Relaxed structures from a DFT study of the intrinsic stacking fault on (111) in a random diamond-cubic Si0.917Sn0.083 alloy

They can include metastable forms and reference structures, such as a clean host or a free molecule. Learned potentials proposed many of the starting structures, and made any amorphous part.

The alloy (Si132Sn12), relaxed in r2SCAN:
144
Lattice="11.7415 -6.7789 0 0 13.5579 0 -1.9569 1.1298 19.2109" pbc="T T T"
Si 5.838 -1.089 0.343
Si 2.119 5.598 0.314
Sn 0.021 2.272 0.421
Si 3.97 2.273 0.393
Si 7.841 2.272 0.419
Si 5.934 5.639 0.44
Si 9.774 5.621 0.423
Si 3.862 9.03 0.425
Si 7.809 8.994 0.36
Si -0.023 9.198 0.441
Si 1.966 12.41 0.414
Si 9.618 -1.166 0.483
Si 5.873 -0.935 2.717
Si 7.999 8.938 2.726
Si 3.924 2.28 2.795
Si 7.835 2.295 2.822
Si 9.793 5.625 2.823
Si 5.933 5.665 2.831
Si 3.767 8.995 2.788
Si -0.088 9.089 2.815
Si 1.945 12.425 2.816
Si 9.707 -1.14 2.86
Sn 1.936 5.626 2.858
Si 0.021 2.211 2.993
Sn 5.907 -3.363 3.464
Si 9.816 -3.401 3.642
Si 3.907 0.044 3.554
Si 7.808 0.056 3.634
Si 5.877 3.412 3.597
Si 9.749 3.417 3.645
Si 7.883 6.753 3.635
Si 1.865 10.161 3.589
Si -0.019 13.5 3.638
Si 1.983 3.248 3.721
Si 4.038 6.829 3.684
Si -0.166 6.864 3.651
Si 3.92 0.189 5.915
Si 1.755 10.082 5.931
Si 9.844 -3.412 6.001
Si 7.84 0.048 6.026
Si 5.898 3.438 5.963
Si 9.75 3.383 6.026
Si 7.878 6.731 6.03
Si -0.054 6.77 6.021
Si 3.924 6.763 6.045
Si -0.01 13.517 5.998
Si 1.972 3.411 6.053
Sn 6.007 -3.463 6.171
Si 1.928 1.16 6.675
Si 9.809 -5.66 6.81
Si 5.889 1.222 6.763
Si 9.781 1.153 6.838
Si 0.006 4.512 6.784
Si 3.944 4.505 6.788
Si 7.84 4.505 6.812
Si 1.917 7.878 6.764
Si -0.072 11.277 6.819
Si 8.057 -2.171 6.872
Si 5.91 7.69 6.939
Sn 3.721 11.382 6.862
Si 5.909 1.319 9.123
Si 1.911 7.89 9.138
Si 8.016 -2.327 9.197
Sn 1.975 1.105 9.226
Si 9.767 1.126 9.222
Si -0.014 4.53 9.169
Si 7.846 4.542 9.199
Si 3.966 4.581 9.156
Si 9.794 7.881 9.188
Si -0.063 11.229 9.203
Si 5.892 7.865 9.287
Si 3.748 11.172 9.384
Si 1.964 5.637 9.817
Sn 5.891 -1.106 9.948
Si 9.831 -1.109 10.034
Si 7.863 2.31 10.001
Si 4.034 2.402 10.033
Si 5.907 5.637 10.035
Si 9.789 5.647 9.994
Si 3.864 8.915 10.01
Si -0.025 9 10.006
Si 7.875 8.992 9.98
Si -0.119 2.331 10.061
Si 1.84 12.265 10.112
Si 7.975 -4.592 12.348
Si 9.732 -1.131 12.404
Si -0.02 2.236 12.436
Si 3.96 2.285 12.392
Si 7.831 2.299 12.392
Sn 1.949 5.622 12.377
Si 5.939 5.626 12.399
Si 9.803 5.645 12.376
Si 3.789 8.956 12.374
Si -0.052 9.069 12.4
Si 1.902 12.406 12.43
Si 5.884 -0.971 12.469
Si 3.874 0.03 13.055
Si 9.81 -3.385 13.237
Si 7.827 0.067 13.202
Si 1.968 3.224 13.234
Si 5.894 3.393 13.237
Si 9.767 3.431 13.165
Si 7.882 6.75 13.181
Si -0.145 6.842 13.192
Si 4.062 6.781 13.23
Si 1.911 10.164 13.207
Sn 5.877 10.16 13.215
Si -0.027 13.548 13.215
Si 9.788 3.422 15.541
Si -0.139 6.711 15.516
Si 9.745 -3.411 15.623
Sn 3.907 0.038 15.616
Si 7.827 0.013 15.56
Si 1.95 3.396 15.591
Si 5.928 3.41 15.614
Si 4.092 6.687 15.569
Si 7.862 6.767 15.569
Si 1.938 10.282 15.568
Si -0.059 13.584 15.594
Si 5.875 10.108 15.77
Si 9.751 1.154 16.229
Si -0.024 4.5 16.321
Si 7.813 -2.227 16.403
Si 3.952 4.474 16.402
Si 7.857 4.544 16.392
Si 5.949 7.845 16.443
Sn 1.971 7.868 16.368
Si 9.753 7.891 16.385
Si -0.025 11.339 16.391
Si 1.795 1.212 16.47
Si 6.014 1.218 16.452
Si 3.906 11.187 16.507
Si 0.168 4.552 18.694
Si 7.686 -2.197 18.773
Sn 9.765 1.137 18.783
Si 1.913 1.157 18.835
Si 5.839 1.17 18.824
Si 3.955 4.524 18.815
Si 7.801 4.541 18.798
Si 9.778 7.756 18.768
Si 5.902 7.874 18.819
Si 0.003 11.316 18.8
Si 2.056 7.922 18.922
Si 3.866 11.282 18.89

The alloy (Si132Sn12), relaxed in r2SCAN:
144
Lattice="11.7415 -6.7789 0 0 13.5579 0 0 -2.2596 19.2125" pbc="T T T"
Si 3.952 2.296 0.233
Si 7.814 -4.505 0.367
Si 11.714 -4.477 0.403
Sn 1.959 -1.108 0.432
Si 5.884 -1.108 0.377
Si 7.848 2.286 0.401
Si 5.889 5.601 0.413
Si 9.784 5.654 0.367
Si 9.655 -1.2 0.494
Si 11.727 2.385 0.457
Si 2.06 5.536 0.478
Si 3.912 9.001 0.456
Si 7.836 -4.335 2.734
Si 9.966 5.556 2.729
Si 11.694 -4.518 2.815
Si 5.876 -1.113 2.783
Sn 3.893 2.267 2.802
Si 7.881 2.29 2.806
Si 1.88 5.64 2.839
Si 5.752 5.58 2.778
Si 0.007 9.039 2.84
Si 3.899 9.038 2.845
Si 9.767 -1.113 2.863
Si 1.973 -1.178 2.999
Sn 7.871 6.797 3.477
Si 9.78 -3.354 3.637
Si 5.869 -3.346 3.561
Si 0.037 0.004 3.632
Si 7.819 0.034 3.595
Si 11.71 0.021 3.613
Si 9.83 3.372 3.637
Si 3.834 6.752 3.575
Si 3.937 -0.12 3.688
Si 1.801 3.448 3.694
Si 5.995 3.43 3.685
Si 1.938 10.118 3.662
Si 5.88 -3.196 5.918
Si 3.718 6.688 5.921
Si 9.806 -3.352 6.027
Si 0.06 -0.014 5.995
Si 3.928 0.032 6.032
Si 11.71 -0.004 6.005
Si 7.848 0.058 5.961
Si 9.827 3.344 6.031
Si 1.906 3.367 6.05
Si 5.876 3.368 6.047
Si 1.947 10.133 6.013
Sn 7.963 6.704 6.182
Si 3.887 -2.218 6.668
Si 7.851 -2.164 6.755
Si 11.739 -2.233 6.833
Si 1.965 1.114 6.798
Si 5.896 1.116 6.793
Si 9.798 1.117 6.806
Si 3.875 4.489 6.77
Si 1.887 7.885 6.812
Si 0.019 11.293 6.806
Si 10.015 -5.563 6.877
Si 7.86 4.298 6.941
Sn 5.675 7.996 6.863
Si 7.866 -2.067 9.119
Si 3.871 4.503 9.141
Si 9.975 -5.718 9.199
Sn 3.933 -2.279 9.221
Si 11.724 -2.259 9.214
Si 1.945 1.137 9.18
Si 5.92 1.194 9.159
Si 9.802 1.152 9.198
Si 1.892 7.838 9.199
Si 0.005 11.273 9.186
Si 7.846 4.474 9.287
Si 5.704 7.787 9.386
Si 3.921 2.251 9.822
Sn 7.854 -4.496 9.943
Si 9.821 -1.083 9.999
Si 5.991 -0.984 10.034
Si 7.863 2.247 10.041
Si 0.047 2.285 10.028
Si 5.824 5.529 10.011
Si 1.932 5.609 10.004
Si 9.827 5.6 9.979
Si 0.003 9.037 9.994
Si 1.837 -1.064 10.064
Si 3.794 8.879 10.111
Si 9.929 5.574 12.344
Si 11.689 -4.513 12.395
Si 1.935 -1.158 12.437
Si 5.911 -1.1 12.394
Si 9.789 -1.098 12.388
Sn 3.909 2.24 12.38
Si 7.893 2.237 12.409
Si 5.754 5.572 12.373
Si 1.904 5.675 12.395
Si 0.014 9.033 12.382
Si 3.855 9.015 12.434
Si 7.85 -4.364 12.463
Si 5.838 -3.361 13.031
Si 9.787 -3.324 13.216
Si 3.913 -0.155 13.236
Si 0.023 0.014 13.209
Si 7.854 -0.002 13.233
Si 11.722 0.035 13.159
Si 6.017 3.403 13.241
Si 9.834 3.364 13.192
Si 1.81 3.451 13.194
Si 3.869 6.767 13.199
Sn 7.841 6.773 13.228
Si 1.924 10.156 13.231
Si 1.808 3.316 15.521
Si 0.005 6.799 15.532
Si 11.693 -6.781 15.581
Sn 5.885 -3.356 15.58
Si 9.788 -3.38 15.584
Si 3.89 0.021 15.596
Si 7.896 0.013 15.606
Si 6.038 3.319 15.584
Si 9.811 3.389 15.585
Si 3.896 6.873 15.556
Si 1.891 10.193 15.618
Si 7.841 6.722 15.787
Si 11.713 -2.239 16.252
Si 9.784 -5.622 16.431
Si 3.782 -2.184 16.421
Si 1.895 1.117 16.352
Si 5.918 1.089 16.36
Si 9.826 1.152 16.379
Sn 3.899 4.471 16.408
Si 11.699 4.548 16.367
Si 1.937 7.923 16.372
Si 7.971 -2.176 16.469
Si 7.896 4.465 16.485
Si 5.859 7.8 16.476
Si 5.914 1.142 18.75
Si 11.614 4.616 18.743
Si 9.758 -5.636 18.82
Sn 11.732 -2.277 18.812
Si 4.026 -2.184 18.753
Si 1.955 1.101 18.755
Si 9.79 1.164 18.779
Si 1.974 7.785 18.763
Si 5.835 7.903 18.846
Si 7.838 -2.24 18.851
Si 7.815 4.503 18.879
Si 3.951 4.476 18.976

The alloy (Si132Sn12), relaxed in r2SCAN:
144
Lattice="11.7415 -6.7789 0 0 13.5579 0 1.9569 1.1298 19.2124" pbc="T T T"
Si 5.945 5.664 0.274
Si 11.744 -4.53 0.355
Si 5.859 -1.177 0.385
Si 9.653 -1.164 0.436
Sn 3.945 2.25 0.421
Si 7.88 2.292 0.397
Si 9.798 5.688 0.413
Si 3.869 9.027 0.441
Si 7.784 8.992 0.376
Si 1.93 12.4 0.419
Si 11.743 2.436 0.468
Si 2.051 5.586 0.494
Si 11.922 -4.615 2.723
Si 5.861 -1.136 2.796
Si 9.774 -0.954 2.776
Si 7.844 2.278 2.798
Si 11.746 2.319 2.848
Sn 5.865 5.635 2.834
Si 9.837 5.678 2.812
Si 7.692 8.975 2.751
Si 3.817 9.063 2.822
Si 1.957 12.402 2.82
Si 1.916 5.627 2.868
Si 3.937 2.214 2.991
Sn 9.82 -3.388 3.478
Si 3.895 -0.059 3.624
Si 7.811 0.043 3.57
Si 11.736 0.055 3.613
Si 9.784 3.428 3.603
Si 11.792 6.756 3.627
Si 5.785 10.148 3.558
Si 5.9 3.255 3.709
Si 1.996 3.374 3.653
Si 7.956 6.831 3.684
Si 3.767 6.852 3.681
Si 1.928 10.198 3.656
Si 7.825 0.196 5.925
Si 5.675 10.078 5.909
Si 3.904 -0.041 5.988
Si 11.76 0.05 6.011
Si 2.018 3.364 6.007
Si 5.884 3.417 6.047
Si 9.807 3.448 5.966
Si 11.788 6.73 6.027
Si 3.868 6.767 6.041
Si 7.836 6.763 6.047
Si 1.928 10.165 6.033
Sn 9.919 -3.474 6.181
Si 5.833 1.167 6.677
Si 1.98 1.114 6.807
Si 9.803 1.226 6.755
Si 3.92 4.509 6.793
Si 7.854 4.508 6.793
Si 11.753 4.506 6.815
Si 1.955 7.932 6.837
Si 5.834 7.882 6.77
Si 3.851 11.277 6.81
Sn 7.633 -2.176 6.856
Si 11.968 -2.17 6.862
Si 9.822 7.682 6.946
Si 9.821 1.324 9.119
Si 5.828 7.893 9.144
Si 11.929 -2.326 9.188
Si 1.966 1.1 9.186
Sn 5.884 1.11 9.228
Si 3.9 4.529 9.178
Si 11.758 4.541 9.203
Si 7.878 4.585 9.16
Si 1.939 7.905 9.218
Si 3.854 11.229 9.194
Si 9.805 7.863 9.291
Si 7.662 -2.383 9.38
Si 5.878 5.638 9.824
Sn 9.809 -1.102 9.941
Si 11.789 -4.565 9.973
Si 11.779 2.306 10.002
Si 7.945 2.407 10.037
Si 9.821 5.638 10.044
Si 2 5.671 10.031
Si 7.781 8.921 10.012
Si 3.889 9.002 10.001
Si 1.964 12.424 9.988
Si 5.754 -1.291 10.109
Si 3.792 2.331 10.067
Si 11.889 -4.592 12.341
Si 5.814 -1.151 12.427
Si 3.889 2.237 12.441
Si 7.868 2.292 12.402
Si 11.751 2.289 12.394
Si 1.899 5.649 12.4
Sn 5.865 5.621 12.385
Si 9.854 5.629 12.41
Si 7.708 8.966 12.374
Si 3.86 9.071 12.392
Si 1.977 12.421 12.37
Si 9.806 -0.964 12.462
Si 7.79 0.03 13.038
Sn 9.8 -3.386 13.213
Si 3.881 -0.012 13.213
Si 11.744 0.062 13.23
Si 1.976 3.397 13.23
Si 9.818 3.389 13.231
Si 3.763 6.842 13.176
Si 7.972 6.794 13.231
Si 11.803 6.752 13.18
Si 1.94 10.21 13.165
Si 5.821 10.163 13.202
Si 5.868 3.225 13.259
Si 3.759 6.711 15.496
Si 1.963 10.203 15.543
Si 3.849 0.022 15.591
Sn 7.824 0.031 15.59
Si 11.745 0.004 15.604
Si 1.907 3.374 15.612
Si 5.842 3.396 15.627
Si 9.861 3.405 15.6
Si 7.995 6.707 15.57
Si 11.789 6.774 15.569
Si 5.843 10.275 15.561
Si 9.799 -3.436 15.768
Si 1.934 7.94 16.245
Si 3.851 4.521 16.343
Si 7.881 4.473 16.341
Si 1.933 1.132 16.392
Si 11.782 4.552 16.4
Sn 5.847 7.864 16.379
Si 9.874 7.859 16.421
Si 3.89 11.338 16.393
Si 7.815 -2.375 16.479
Si 11.736 -2.243 16.465
Si 5.714 1.181 16.458
Si 9.914 1.216 16.455
Si 3.817 4.574 18.732
Si 7.976 4.577 18.712
Si 5.839 0.97 18.804
Si 1.964 1.126 18.786
Si 9.748 1.154 18.827
Si 11.764 4.583 18.813
Si 9.835 7.909 18.788
Sn 1.957 7.953 18.801
Si 3.912 11.314 18.804
Si 11.696 -2.28 18.87
Si 5.896 7.891 18.94
Si 7.792 11.246 18.852

The alloy (Si132Sn12), relaxed in r2SCAN:
144
Lattice="11.7415 -6.7789 0 0 13.5579 0 0 -2.2596 19.2125" pbc="T T T"
Si 3.928 4.535 0.228
Si 9.77 -5.659 0.349
Si 7.814 4.474 0.349
Si 3.936 -2.261 0.394
Si 7.847 -2.258 0.372
Sn 1.945 1.133 0.401
Si 5.89 1.129 0.367
Si 11.71 4.489 0.373
Si 5.887 7.928 0.413
Si 11.739 -2.368 0.455
Si 9.664 1.224 0.468
Si 2.072 8.018 0.462
Si 9.945 -5.562 2.72
Si 7.876 4.313 2.719
Si 11.723 -2.264 2.841
Si 3.886 -2.211 2.794
Si 7.849 -2.249 2.77
Si 5.887 1.077 2.777
Si 9.788 1.127 2.835
Sn 3.906 4.487 2.793
Si 11.727 4.52 2.779
Si 1.898 7.982 2.821
Si 5.739 8.047 2.775
Si 1.944 1.113 2.962
Sn 7.838 6.757 3.463
Si 9.782 -3.367 3.61
Si 5.865 -3.289 3.553
Si 0.011 -0.033 3.612
Si 3.928 0.024 3.617
Si 7.843 -0.011 3.578
Si 11.735 -0.003 3.602
Si 9.83 3.354 3.629
Si 3.836 6.931 3.607
Si 1.932 10.213 3.59
Si 1.814 3.322 3.731
Si 5.999 3.262 3.654
Si 5.873 -3.188 5.927
Si 3.714 6.714 5.948
Si 9.809 -3.354 6.022
Si 0.063 -0.028 5.995
Si 3.921 0.05 6.001
Si 7.853 0.04 5.963
Si 11.715 -0.007 6.01
Si 5.877 3.333 6.039
Si 9.827 3.336 6.037
Si 1.94 10.17 5.976
Si 1.915 3.361 6.092
Sn 7.957 6.693 6.178
Si 3.879 -2.197 6.657
Si 7.853 -2.173 6.771
Si 11.74 -2.234 6.845
Si 1.964 1.106 6.82
Si 5.895 1.095 6.802
Si 9.799 1.108 6.814
Si 3.888 4.493 6.773
Si 1.88 7.915 6.806
Si 0.014 11.292 6.82
Si 10.013 -5.571 6.865
Si 7.854 4.285 6.935
Sn 5.683 8.004 6.885
Si 7.869 -2.072 9.133
Si 3.878 4.505 9.147
Si 9.974 -5.723 9.191
Sn 3.928 -2.266 9.212
Si 11.724 -2.26 9.224
Si 1.945 1.129 9.197
Si 9.803 1.148 9.206
Si 5.918 1.184 9.165
Si 1.887 7.855 9.193
Si 0.005 11.269 9.197
Si 7.84 4.469 9.284
Si 5.711 7.789 9.405
Si 3.922 2.249 9.829
Sn 7.862 -4.497 9.959
Si 9.823 -1.082 10.012
Si 5.99 -0.988 10.043
Si 7.859 2.244 10.039
Si 0.043 2.28 10.033
Si 5.826 5.53 10.025
Si 1.935 5.622 9.994
Si 9.823 5.598 9.978
Si 0 9.039 10.007
Si 1.834 -1.066 10.078
Si 3.794 8.891 10.101
Si 9.924 5.571 12.345
Si 11.685 -4.52 12.4
Si 1.933 -1.16 12.446
Si 5.91 -1.103 12.402
Si 9.793 -1.097 12.402
Sn 3.909 2.234 12.392
Si 7.888 2.234 12.407
Si 5.754 5.572 12.388
Si 1.907 5.689 12.386
Si 0.014 9.036 12.393
Si 3.857 9.026 12.422
Si 7.854 -4.365 12.478
Si 5.839 -3.363 13.038
Si 9.79 -3.326 13.228
Si 0.019 0.002 13.222
Si 7.852 -0.004 13.235
Si 11.728 0.039 13.172
Si 9.826 3.358 13.19
Si 1.807 3.46 13.174
Si 3.869 6.783 13.197
Sn 7.843 6.77 13.241
Si 1.929 10.156 13.233
Si 3.91 -0.166 13.253
Si 6.017 3.398 13.252
Si 1.81 3.328 15.495
Si 0.014 6.808 15.549
Si 11.69 -6.804 15.599
Sn 5.886 -3.354 15.588
Si 9.796 -3.382 15.595
Si 3.883 0.007 15.618
Si 7.891 0.008 15.606
Si 6.035 3.309 15.597
Si 9.798 3.375 15.581
Si 3.9 6.902 15.555
Si 1.901 10.193 15.618
Si 7.845 6.718 15.802
Si 11.721 -2.234 16.255
Si 1.887 1.13 16.323
Si 9.792 -5.63 16.435
Si 5.907 1.071 16.362
Si 9.819 1.142 16.383
Sn 3.899 4.498 16.366
Si 11.693 4.506 16.367
Si 1.945 7.948 16.398
Si 3.787 -2.198 16.456
Si 7.974 -2.175 16.466
Si 7.892 4.461 16.493
Si 5.873 7.808 16.482
Si 5.876 1.108 18.73
Si 1.947 1.256 18.684
Si 11.612 4.437 18.722
Si 9.796 -5.667 18.801
Si 4.024 -2.324 18.782
Si 7.842 -2.244 18.828
Sn 11.735 -2.224 18.803
Si 9.763 1.135 18.768
Si 5.872 7.894 18.836
Si 1.977 7.955 18.791
Si 7.814 4.487 18.871
Si 3.953 4.566 18.913

The alloy (Si132Sn12), relaxed in r2SCAN:
144
Lattice="11.7415 -6.7789 0 0 13.5579 0 1.9569 1.1298 19.2145" pbc="T T T"
Si 3.932 4.545 0.224
Si 7.804 -2.244 0.346
Si 9.738 7.831 0.347
Si 11.771 -2.354 0.399
Sn 1.928 1.13 0.401
Si 5.879 1.142 0.369
Si 7.812 4.511 0.391
Si 11.723 4.483 0.376
Si 5.921 7.903 0.436
Si 3.928 11.289 0.38
Si 9.665 1.226 0.458
Si 2.092 8.02 0.488
Si 7.659 -2.162 2.723
Si 9.782 7.71 2.721
Si 11.871 -2.191 2.754
Si 5.866 1.13 2.78
Si 9.79 1.156 2.822
Sn 3.927 4.513 2.787
Si 7.861 4.493 2.79
Si 11.75 4.502 2.784
Si 5.902 7.938 2.82
Si 3.857 11.314 2.773
Si 1.975 8 2.86
Si 1.902 1.091 2.964
Sn 9.751 -3.407 3.452
Si 5.795 10.197 3.546
Si 3.91 -0.007 3.603
Si 7.818 0.041 3.555
Si 11.781 0.039 3.598
Si 6.012 3.324 3.64
Si 9.816 3.408 3.589
Si 7.817 6.734 3.612
Si 1.936 10.217 3.632
Si 1.865 3.317 3.7
Si 11.713 6.699 3.652
Si 3.923 6.933 3.669
Si 7.828 0.186 5.928
Si 5.672 10.09 5.913
Si 3.912 -0.018 5.986
Si 11.779 0.044 6.014
Si 2.02 3.374 6.046
Si 5.891 3.425 6.008
Si 9.817 3.442 5.972
Si 7.811 6.736 6.017
Si 3.9 6.778 6.046
Si 1.929 10.18 6.03
Si 11.761 6.709 6.055
Sn 9.915 -3.473 6.168
Si 5.842 1.182 6.67
Si 1.97 1.112 6.815
Si 9.812 1.216 6.757
Si 3.937 4.517 6.795
Si 7.854 4.495 6.795
Si 11.753 4.494 6.846
Si 1.971 7.94 6.829
Si 5.848 7.892 6.788
Si 3.851 11.295 6.811
Sn 7.634 -2.178 6.879
Si 11.963 -2.17 6.88
Si 9.793 7.678 6.927
Si 9.828 1.317 9.123
Si 11.921 -2.327 9.202
Si 1.961 1.096 9.192
Sn 5.887 1.122 9.221
Si 3.906 4.53 9.18
Si 11.76 4.534 9.227
Si 7.876 4.579 9.161
Si 1.946 7.906 9.214
Si 5.835 7.899 9.157
Si 3.852 11.239 9.197
Si 9.79 7.86 9.279
Si 7.663 -2.382 9.401
Si 5.88 5.64 9.829
Si 11.777 -4.572 9.97
Sn 9.808 -1.104 9.962
Si 11.782 2.297 10.013
Si 7.951 2.403 10.038
Si 9.814 5.635 10.041
Si 2.001 5.67 10.03
Si 7.782 8.921 10.032
Si 3.891 9.008 10.001
Si 1.962 12.425 10.007
Si 5.752 -1.279 10.108
Si 3.789 2.33 10.067
Si 11.88 -4.599 12.34
Si 5.815 -1.143 12.427
Si 3.89 2.233 12.442
Si 7.871 2.286 12.399
Si 11.751 2.285 12.406
Si 1.902 5.649 12.402
Sn 5.863 5.622 12.388
Si 9.843 5.625 12.405
Si 7.711 8.963 12.392
Si 3.86 9.077 12.391
Si 1.974 12.424 12.39
Si 9.808 -0.972 12.482
Si 7.796 0.029 13.048
Sn 9.804 -3.394 13.239
Si 3.887 -0.009 13.232
Si 11.749 0.058 13.241
Si 5.873 3.223 13.249
Si 1.973 3.392 13.223
Si 9.812 3.389 13.234
Si 11.785 6.746 13.183
Si 7.969 6.787 13.244
Si 3.767 6.851 13.179
Si 1.94 10.211 13.174
Si 5.824 10.172 13.195
Si 3.772 6.72 15.5
Si 1.964 10.205 15.55
Si 5.851 10.289 15.548
Si 3.86 0.026 15.617
Sn 7.841 0.03 15.6
Si 11.755 0 15.614
Si 1.904 3.366 15.604
Si 5.852 3.394 15.614
Si 9.85 3.404 15.605
Si 7.984 6.696 15.584
Si 11.757 6.764 15.571
Si 9.804 -3.448 15.798
Si 3.855 4.513 16.308
Si 1.941 7.943 16.251
Si 1.908 1.115 16.362
Si 7.871 4.466 16.373
Si 11.769 4.539 16.399
Sn 5.86 7.892 16.376
Si 3.899 11.334 16.394
Si 7.822 -2.376 16.481
Si 11.748 -2.251 16.47
Si 5.743 1.193 16.461
Si 9.929 1.221 16.461
Si 9.842 7.846 16.456
Si 7.843 4.512 18.748
Si 3.924 4.639 18.661
Si 13.564 7.812 18.716
Si 7.816 -2.297 18.834
Si 5.973 1.068 18.789
Si 9.788 1.159 18.818
Si 11.711 4.539 18.794
Si 9.759 7.862 18.816
Sn 1.965 7.967 18.795
Si 3.935 11.336 18.786
Si 11.744 -2.299 18.852
Si 5.925 7.963 18.926

The alloy (Si132Sn12), relaxed in r2SCAN:
144
Lattice="11.7415 -6.7789 0 0 13.5579 0 -1.9569 1.1298 19.2126" pbc="T T T"
Si 3.928 4.535 0.229
Si 7.875 -2.239 0.335
Si 3.913 -2.253 0.364
Sn 1.932 1.133 0.407
Si 5.901 1.132 0.363
Si 0 4.409 0.437
Si 7.819 4.512 0.396
Si 11.701 4.487 0.363
Si 5.921 7.867 0.397
Si 9.727 7.877 0.388
Si 9.664 1.23 0.477
Si 2.092 8.008 0.472
Si 3.745 -2.151 2.74
Si 7.999 -2.16 2.707
Si 5.911 1.101 2.771
Si 9.791 1.17 2.849
Si -0.011 4.508 2.816
Sn 3.898 4.48 2.792
Si 7.884 4.489 2.796
Si 5.907 7.759 2.758
Si 9.766 7.897 2.79
Si 1.955 7.966 2.839
Si -0.058 11.303 2.761
Si 1.886 1.132 2.971
Sn 5.887 -3.354 3.451
Si 9.805 -3.401 3.578
Si 7.868 0.016 3.611
Si 3.908 0.064 3.583
Si 6.021 3.312 3.625
Si 9.802 3.397 3.629
Si 7.848 6.724 3.626
Si 0.002 6.78 3.596
Si 1.863 10.213 3.564
Si -0.059 13.517 3.609
Si 1.811 3.346 3.711
Si 3.909 6.899 3.665
Si 1.749 10.099 5.926
Si 9.857 -3.411 5.97
Si 7.861 0.034 6.022
Si 3.925 0.19 5.951
Si 5.92 3.419 5.992
Si 9.762 3.388 6.027
Si 7.866 6.715 6.036
Si -0.019 6.752 6.005
Si 3.901 6.767 6.044
Si -0.032 13.531 5.991
Si 1.933 3.441 6.06
Sn 6 -3.461 6.168
Si 1.916 1.177 6.664
Si 9.793 -5.653 6.81
Si 9.805 1.147 6.815
Si 5.905 1.206 6.79
Si -0.011 4.518 6.824
Si 3.939 4.502 6.773
Si 7.85 4.497 6.839
Si 1.915 7.892 6.783
Si -0.072 11.293 6.824
Si 8.065 -2.183 6.858
Si 5.897 7.688 6.926
Sn 3.716 11.382 6.889
Si 5.917 1.312 9.145
Si 3.963 4.579 9.146
Si 8.02 -2.335 9.185
Sn 1.97 1.115 9.216
Si 9.779 1.123 9.207
Si -0.025 4.534 9.198
Si 7.853 4.539 9.221
Si 1.909 7.897 9.154
Si 9.787 7.885 9.19
Si -0.062 11.238 9.207
Si 5.884 7.863 9.277
Si 3.749 11.173 9.408
Si 1.965 5.638 9.821
Sn 5.905 -1.116 9.959
Si 9.821 -1.106 10.039
Si 7.876 2.301 10.008
Si 4.032 2.403 10.034
Si 5.903 5.636 10.032
Si 9.793 5.652 10.006
Si 3.866 8.915 10.024
Si -0.026 9.008 10.009
Si 7.866 8.989 9.977
Si -0.122 2.328 10.069
Si 1.839 12.277 10.116
Si 7.966 -4.596 12.344
Si 9.725 -1.129 12.404
Si -0.021 2.231 12.442
Si 3.952 2.288 12.397
Si 7.841 2.288 12.4
Sn 1.95 5.623 12.383
Si 5.931 5.626 12.397
Si 9.804 5.648 12.391
Si 3.795 8.959 12.387
Si -0.053 9.078 12.4
Si 1.901 12.416 12.435
Si 5.898 -0.977 12.479
Si 3.884 0.028 13.046
Sn 5.883 -3.397 13.24
Si 9.805 -3.388 13.218
Si 7.833 0.062 13.236
Si 5.896 3.39 13.224
Si 9.766 3.432 13.176
Si 7.873 6.747 13.18
Si -0.152 6.849 13.176
Si 4.057 6.785 13.244
Si 1.913 10.173 13.204
Si -0.03 13.552 13.242
Si 1.956 3.228 13.252
Si -0.15 6.717 15.496
Si 9.736 -3.417 15.593
Sn 3.927 0.029 15.601
Si 7.84 0.003 15.603
Si 1.933 3.404 15.618
Si 5.932 3.404 15.595
Si 9.788 3.421 15.553
Si 4.076 6.696 15.586
Si 7.848 6.762 15.567
Si 1.943 10.293 15.562
Si -0.061 13.588 15.63
Si 5.885 10.109 15.799
Si 9.764 1.158 16.261
Si -0.068 4.518 16.32
Si 7.84 -2.255 16.435
Si 3.959 4.467 16.375
Si 7.85 4.536 16.392
Sn 1.942 7.885 16.357
Si 9.728 7.9 16.378
Si -0.02 11.332 16.394
Si 1.829 1.201 16.454
Si 6.018 1.222 16.452
Si 5.942 7.844 16.455
Si 3.915 11.189 16.512
Si -0.006 4.642 18.68
Si 9.633 7.831 18.741
Si 7.846 -2.299 18.801
Si 2.064 1.079 18.778
Si 5.893 1.159 18.807
Sn 9.783 1.172 18.811
Si 3.934 4.51 18.753
Si 7.79 4.533 18.783
Si 5.866 7.862 18.814
Si 0.009 11.334 18.782
Si 2.003 7.946 18.9
Si 3.922 11.266 18.878
